Relaxed structures: Zn0.0625Cd0.9375Se/MgSe on InP(001)

Each layer is strained to the substrate's lattice, and an alloy is one quasirandom cell.

Bulk Zn0.0625Cd0.9375Se, strained in its (001) plane (Zn0.0625Cd0.9375Se), relaxed in r2SCAN+rVV10:
{"group": "P-4m2", "cell": {"a": 8.323, "c": 12.749}, "sites": [["Cd", "1a", 0, 0, 0], ["Cd", "1c", 0.5, 0.5, 0.5], ["Cd", "1d", 0, 0, 0.5], ["Cd", "2g", 0, 0.5, 0.0005], ["Cd", "2g", 0, 0.5, 0.4996], ["Cd", "8l", 0.2519, 0.254, 0.247], ["Se", "4j", 0, 0.2499, 0.8749], ["Se", "4j", 0, 0.251, 0.3725], ["Se", "4k", 0.2502, 0.5, 0.6255], ["Se", "4k", 0.2635, 0.5, 0.1161], ["Zn", "1b", 0.5, 0.5, 0]]}

A superlattice of the two layers (22 Cd, 24 Mg, 48 Se and 2 Zn atoms), relaxed in r2SCAN:
96
Lattice="8.3226 0 0 0 8.3226 0 0 0 37.1368" pbc="T T T"
Zn 0 0 0.772
Cd 4.161 0 0.766
Cd 0 4.161 0.751
Cd 4.161 4.161 0.754
Se 1.971 0 2.253
Se 6.351 0 2.253
Se 2.082 4.161 2.362
Se 6.24 4.161 2.362
Cd 2.065 2.049 3.929
Cd 6.257 2.049 3.929
Cd 2.065 6.274 3.929
Cd 6.257 6.274 3.929
Se 4.161 2.073 5.539
Se 4.161 6.25 5.539
Se 0 2.079 5.565
Se 0 6.244 5.565
Cd 0 0 7.177
Cd 4.161 0 7.171
Cd 0 4.161 7.18
Cd 4.161 4.161 7.175
Se 2.08 0 8.786
Se 6.243 0 8.786
Se 2.073 4.161 8.809
Se 6.249 4.161 8.809
Cd 2.049 2.066 10.42
Cd 6.273 2.066 10.42
Cd 2.049 6.257 10.42
Cd 6.273 6.257 10.42
Se 4.161 2.084 11.987
Se 4.161 6.239 11.987
Se 0 1.971 12.096
Se 0 6.351 12.096
Zn 0 0 13.581
Cd 4.161 0 13.597
Cd 0 4.161 13.581
Cd 4.161 4.161 13.596
Se 1.966 0 15.073
Se 6.357 0 15.073
Se 2.078 4.161 15.197
Se 6.245 4.161 15.197
Cd 2.058 2.043 16.757
Cd 6.264 2.043 16.757
Cd 2.058 6.28 16.757
Cd 6.264 6.28 16.757
Se 0 2.071 18.41
Se 4.161 2.059 18.362
Se 0 6.251 18.41
Se 4.161 6.263 18.362
Mg 4.161 4.161 19.835
Mg 0 0 19.896
Mg 4.161 0 19.873
Mg 0 4.161 19.877
Se 2.087 0 21.38
Se 6.235 0 21.38
Se 2.092 4.161 21.359
Se 6.23 4.161 21.359
Mg 2.084 2.085 22.869
Mg 6.239 2.085 22.869
Mg 2.084 6.237 22.869
Mg 6.239 6.237 22.869
Se 0 2.082 24.365
Se 4.161 2.082 24.37
Se 0 6.24 24.365
Se 4.161 6.241 24.37
Mg 0 0 25.866
Mg 4.161 0 25.867
Mg 0 4.161 25.866
Mg 4.161 4.161 25.867
Se 2.082 0 27.366
Se 6.241 0 27.366
Se 2.081 4.161 27.362
Se 6.241 4.161 27.362
Mg 2.086 2.084 28.863
Mg 6.237 2.084 28.863
Mg 2.086 6.239 28.863
Mg 6.237 6.239 28.863
Se 0 2.086 30.351
Se 4.161 2.092 30.371
Se 0 6.236 30.351
Se 4.161 6.23 30.371
Mg 0 0 31.836
Mg 4.161 0 31.852
Mg 0 4.161 31.855
Mg 4.161 4.161 31.895
Se 2.073 0 33.334
Se 6.25 0 33.334
Se 2.058 4.161 33.38
Se 6.265 4.161 33.381
Mg 2.05 2.059 34.856
Mg 6.273 2.059 34.856
Mg 2.05 6.264 34.856
Mg 6.273 6.264 34.856
Se 4.161 2.079 36.28
Se 4.161 6.244 36.28
Se 0 1.963 36.402
Se 0 6.359 36.402
